Relaxed point defects in Al2Zn3Te6 (P1)

Each is one defect in a periodic cell, named by the atoms that it adds and removes. Nearby atoms may have rearranged, and its site needn't be the most stable one. Unless it was free, the lattice is the bulk crystal's, which may come from another functional.

One Al vacancy (Al11Te36Zn18), relaxed in r2SCAN+rVV10:
65
Lattice="-7.2494 -6.5688 -8.0963 7.5042 -6.5947 -8.0619 -14.8798 -3.163 16.1261" pbc="T T T"
Te 0.001 -11.434 -13.466
Zn -4.617 -14.118 -10.786
Te -0.854 -11.047 -10.766
Al -5.963 -10.384 -9.354
Te -4.537 -12.472 -8.748
Te -2.147 -7.12 -8.715
Te 5.253 -7.001 -8.564
Te 1.23 -8.658 -7.55
Te -6.108 -8.589 -7.452
Zn -3.586 -8.261 -6.803
Zn 3.736 -8.257 -6.746
Te -2.32 -10.493 -6.212
Te 0.043 -5.086 -6.176
Zn 0.097 -9.811 -5.497
Zn 2.51 -4.529 -5.482
Zn -7.287 -9.792 -5.422
Te -5.978 -12.015 -4.761
Te -3.615 -6.556 -4.7
Te 3.861 -6.597 -4.727
Al -3.512 -11.327 -4.068
Al -10.89 -11.246 -4.049
Al -1.133 -5.88 -4.02
Te -7.361 -8.13 -3.406
Te -9.677 -13.545 -3.345
Te 0.084 -8.187 -3.344
Zn -7.143 -12.976 -2.6
Zn -4.904 -7.668 -2.64
Te -3.673 -9.903 -1.879
Te -11.048 -9.821 -1.871
Te -1.226 -4.354 -1.876
Al -8.489 -9.289 -1.35
Al -6.072 -3.846 -1.389
Te -4.702 -5.941 -0.674
Te -7.143 -11.388 -0.561
Te -8.608 -7.416 0.506
Te -1.223 -7.433 0.541
Te -11.115 -12.974 0.6
Zn -13.445 -7.109 1.187
Zn -6.111 -7.104 1.237
Te -12.188 -9.332 1.846
Te -4.826 -9.314 1.879
Te -2.464 -3.914 1.879
Zn -9.767 -8.611 2.515
Zn -2.444 -8.522 2.57
Zn -12.273 -14.075 2.674
Te -8.491 -10.813 3.309
Te -15.881 -10.658 3.302
Te -6.108 -5.393 3.347
Al -6.012 -10.183 4.006
Al -13.379 -10.096 4.005
Te -12.086 -12.348 4.721
Te -9.791 -7.017 4.695
Zn -17.038 -11.858 5.338
Zn -9.583 -11.75 5.511
Zn -7.288 -6.422 5.468
Te -13.557 -8.681 6.195
Te -6.201 -8.731 6.19
Al -18.447 -8.182 6.771
Al -11.053 -8.12 6.824
Al -8.676 -2.747 6.814
Te -7.251 -4.831 7.52
Te -11.189 -6.33 8.718
Zn -16.084 -6.022 9.329
Zn -8.682 -5.942 9.446
Te -12.329 -5.9 12.732
